Relaxed point defects in ScHf6N8 (Fm-3m)

Each is one defect in a periodic cell, named by the atoms that it adds and removes. Nearby atoms may have rearranged, and its site needn't be the most stable one. Unless it was free, the lattice is the bulk crystal's, which may come from another functional.

Nb in place of one Sc atom (Hf36N48NbSc5), relaxed in r2SCAN:
90
Lattice="8.9695 -4.4848 4.4848 17.939 0 0 13.4543 -4.4848 17.939" pbc="T T T"
Nb 0 0 0
N 2.124 0 0
N 6.788 0 0
Sc 8.97 0 0
N 11.151 0 0
Hf 4.485 -2.242 2.242
N 6.734 -2.246 2.246
Hf 8.97 -2.218 2.218
N 11.205 -2.246 2.246
Hf 13.454 -2.242 2.242
N 15.703 -2.239 2.239
N 20.175 -2.239 2.239
Hf 17.938 -2.267 2.267
N 24.785 -4.484 4.484
N 8.969 -2.366 4.484
N 17.939 -2.312 4.477
Hf 6.701 -2.219 4.486
Hf 11.237 -2.22 4.485
N 13.446 -2.176 4.488
Hf 15.686 -2.249 4.485
Hf 20.193 -2.248 4.486
N 22.432 -2.176 4.487
N 26.909 -4.485 6.604
Hf 15.685 -4.483 6.721
N 17.939 -4.492 6.658
Hf 20.192 -4.484 6.72
Hf 24.641 -4.485 6.749
N 6.732 -2.244 6.724
Hf 8.97 -2.22 6.75
N 11.207 -2.246 6.725
Hf 13.455 -2.235 6.734
N 15.699 -2.242 6.729
Hf 17.939 -2.247 6.723
N 20.179 -2.24 6.728
Hf 22.423 -2.236 6.735
Hf 11.238 -4.484 6.751
N 13.446 -4.482 6.793
N 22.432 -4.481 6.793
N 11.28 -4.485 8.964
Sc 13.454 -4.479 8.975
N 15.628 -4.49 8.969
N 20.247 -4.493 8.967
Sc 22.424 -4.485 8.97
N 24.601 -4.488 8.961
N 13.457 -2.307 8.972
Hf 20.174 -2.251 8.967
N 22.421 -2.308 8.979
Hf 6.727 -2.242 8.97
Hf 15.697 -2.242 8.97
N 13.452 -4.482 11.147
N 22.426 -4.475 11.146
Hf 11.212 -4.485 11.212
Hf 15.69 -4.483 11.221
Hf 20.181 -4.485 11.212
Hf 24.673 -4.487 11.203
N 17.936 -4.495 11.278
N 26.911 -4.488 11.276
N 17.942 -6.661 13.444
Sc 26.909 -4.491 13.448
Hf 20.189 -6.719 13.456
N 26.906 -6.663 13.451
N 15.762 -4.482 13.463
Sc 17.939 -4.485 13.454
N 20.116 -4.476 13.457
N 24.735 -4.479 13.454
N 29.083 -4.485 13.46
N 17.931 -4.488 15.631
N 26.917 -4.487 15.63
Hf 17.94 -6.734 15.689
N 20.184 -6.729 15.696
Hf 22.424 -6.723 15.701
N 24.664 -6.728 15.695
Hf 26.907 -6.735 15.69
N 29.155 -6.724 15.698
Hf 31.393 -6.75 15.674
N 33.631 -6.725 15.7
Hf 15.722 -4.485 15.675
Hf 20.171 -4.485 15.704
Hf 24.677 -4.486 15.702
Hf 29.125 -4.486 15.673
N 13.454 -4.484 15.82
N 22.424 -4.477 15.766
N 17.931 -6.793 17.937
N 26.917 -6.793 17.935
Hf 33.662 -6.751 17.938
Hf 20.17 -6.721 17.937
N 22.424 -6.658 17.946
Hf 24.677 -6.72 17.939
Hf 29.126 -6.749 17.939
N 31.394 -6.604 17.939

Nb in place of one Hf atom (Hf35N48NbSc6), relaxed in r2SCAN:
90
Lattice="8.9695 -4.4848 4.4848 17.939 0 0 13.4543 -4.4848 17.939" pbc="T T T"
N 6.723 -2.242 2.248
N 11.218 -2.243 2.246
Hf 13.454 -2.237 2.248
N 15.69 -2.239 2.241
N 20.185 -2.237 2.243
Hf 4.485 -2.234 2.251
N 11.135 -4.48 4.487
N 24.743 -4.483 4.489
N 8.971 -2.302 4.484
N 17.937 -2.31 4.485
Hf 6.756 -2.237 4.507
Hf 11.179 -2.237 4.508
N 13.454 -2.17 4.482
Hf 15.712 -2.241 4.482
Hf 20.169 -2.241 4.479
N 22.426 -2.17 4.486
Hf 11.183 -4.463 6.732
Hf 15.709 -4.49 6.729
N 17.941 -4.484 6.66
Hf 20.166 -4.488 6.728
Hf 24.699 -4.461 6.733
N 26.908 -4.486 6.668
N 6.693 -2.243 6.727
Nb 8.97 -2.242 6.727
N 11.246 -2.242 6.727
Hf 13.462 -2.244 6.729
N 15.683 -2.241 6.726
Hf 17.939 -2.242 6.727
N 20.195 -2.243 6.728
Hf 22.416 -2.24 6.725
N 13.452 -4.484 6.799
N 22.424 -4.487 6.799
Hf 6.76 -2.248 8.946
Hf 11.183 -2.247 8.948
N 11.271 -4.485 8.969
Sc 13.454 -4.485 8.97
N 15.638 -4.485 8.97
N 20.24 -4.485 8.97
Sc 22.424 -4.485 8.97
N 24.608 -4.484 8.969
N 13.452 -2.315 8.968
N 22.424 -2.315 8.972
Hf 15.709 -2.244 8.975
Hf 20.166 -2.244 8.973
N 13.456 -4.486 11.14
N 22.423 -4.482 11.14
Hf 15.726 -4.507 11.207
Hf 20.149 -4.508 11.206
Hf 24.681 -4.482 11.211
Hf 29.139 -4.479 11.21
N 17.94 -4.484 11.271
N 26.906 -4.485 11.279
N 20.105 -4.487 13.45
N 17.938 -6.668 13.455
N 26.911 -6.66 13.454
N 15.773 -4.489 13.452
Sc 17.939 -4.484 13.455
N 24.736 -4.483 13.454
Sc 26.909 -4.482 13.457
N 29.081 -4.485 13.456
N 17.938 -4.48 15.628
N 26.908 -4.49 15.632
Hf 17.941 -6.726 15.702
N 20.185 -6.728 15.691
Hf 22.424 -6.736 15.688
N 24.662 -6.733 15.696
Hf 26.907 -6.721 15.698
N 29.157 -6.73 15.698
Hf 31.393 -6.733 15.691
N 33.629 -6.726 15.693
Hf 15.697 -4.485 15.697
Hf 20.181 -4.495 15.696
Hf 24.666 -4.485 15.697
Hf 29.151 -4.474 15.698
N 13.455 -4.489 15.766
N 22.424 -4.48 15.761
N 17.94 -6.792 17.934
N 26.909 -6.796 17.943
Hf 20.181 -6.727 17.939
N 22.423 -6.663 17.944
Hf 24.666 -6.728 17.928
Hf 29.151 -6.727 17.939
N 31.393 -6.658 17.935
Hf 33.636 -6.726 17.95
Sc 13.454 -4.486 17.938
N 20.251 -4.484 17.937
Sc 22.424 -4.488 17.936
N 24.596 -4.487 17.94
Hf 22.422 -6.728 20.176
Hf 31.395 -6.733 20.181

Nb in place of one N atom (Hf36N47NbSc6), relaxed in r2SCAN:
90
Lattice="8.9695 -4.4848 4.4848 17.939 0 0 13.4543 -4.4848 17.939" pbc="T T T"
N 6.69 -2.241 2.244
Hf 8.959 -2.244 2.247
N 11.189 -2.218 2.221
Hf 13.413 -2.174 2.177
N 15.661 -2.239 2.242
Hf 17.927 -2.238 2.241
N 20.159 -2.262 2.265
Hf 22.383 -2.308 2.31
Nb 13.193 -4.482 4.485
N 15.638 -4.482 4.484
Sc 17.895 -4.484 4.486
N 20.059 -4.483 4.486
N 24.759 -4.485 4.487
Sc 26.892 -4.483 4.486
N 8.972 -2.315 4.489
N 13.429 -2.252 4.483
N 17.905 -2.311 4.49
Hf 20.14 -2.254 4.491
Hf 6.733 -2.246 4.485
Hf 15.717 -2.207 4.484
N 22.409 -2.18 4.483
Hf 11.145 -2.135 4.49
N 13.432 -4.486 6.717
N 17.905 -4.48 6.658
Hf 20.14 -4.476 6.715
Hf 24.669 -4.48 6.719
N 26.911 -4.479 6.655
N 6.707 -2.238 6.722
Hf 8.957 -2.234 6.738
N 11.185 -2.216 6.749
N 15.67 -2.249 6.728
Hf 17.927 -2.228 6.738
N 20.171 -2.234 6.738
Hf 22.408 -2.249 6.719
Hf 11.147 -4.484 6.834
Hf 15.718 -4.489 6.764
N 22.407 -4.486 6.788
Hf 13.416 -2.183 6.787
N 11.262 -4.486 8.984
Sc 13.443 -4.488 8.951
N 15.62 -4.483 8.969
N 20.228 -4.468 8.969
Sc 22.403 -4.504 8.965
N 24.58 -4.497 8.958
N 13.441 -2.309 8.965
N 22.408 -2.331 8.965
Hf 24.639 -2.264 8.96
N 13.443 -4.487 11.125
N 22.406 -4.491 11.143
Hf 11.212 -4.485 11.207
Hf 15.683 -4.488 11.208
Hf 20.155 -4.472 11.236
Hf 24.652 -4.488 11.202
N 17.923 -4.477 11.303
N 26.896 -4.478 11.281
N 15.743 -4.482 13.44
N 17.921 -6.655 13.463
Hf 20.167 -6.714 13.46
Hf 24.666 -6.72 13.457
Hf 29.138 -6.721 13.46
N 26.897 -6.638 13.46
Sc 17.918 -4.477 13.476
N 20.095 -4.471 13.469
N 24.716 -4.497 13.458
Sc 26.897 -4.464 13.46
N 29.075 -4.482 13.455
Hf 17.901 -6.785 15.64
Hf 15.629 -4.487 15.592
N 26.894 -4.481 15.636
N 20.154 -6.726 15.706
Hf 22.411 -6.735 15.685
N 24.656 -6.736 15.69
Hf 26.893 -6.716 15.706
N 29.13 -6.719 15.695
Hf 31.381 -6.735 15.691
N 33.609 -6.747 15.673
N 17.914 -4.481 15.709
Hf 20.202 -4.481 15.664
Hf 24.625 -4.488 15.711
Hf 29.157 -4.483 15.703
N 13.457 -4.487 15.772
N 22.39 -4.487 15.768
Hf 20.203 -6.761 17.945
N 26.892 -6.785 17.943
Hf 33.571 -6.831 17.941
N 17.917 -6.714 17.943
N 22.39 -6.656 17.937
Hf 24.624 -6.713 17.932
Hf 29.154 -6.716 17.936
N 31.396 -6.652 17.936
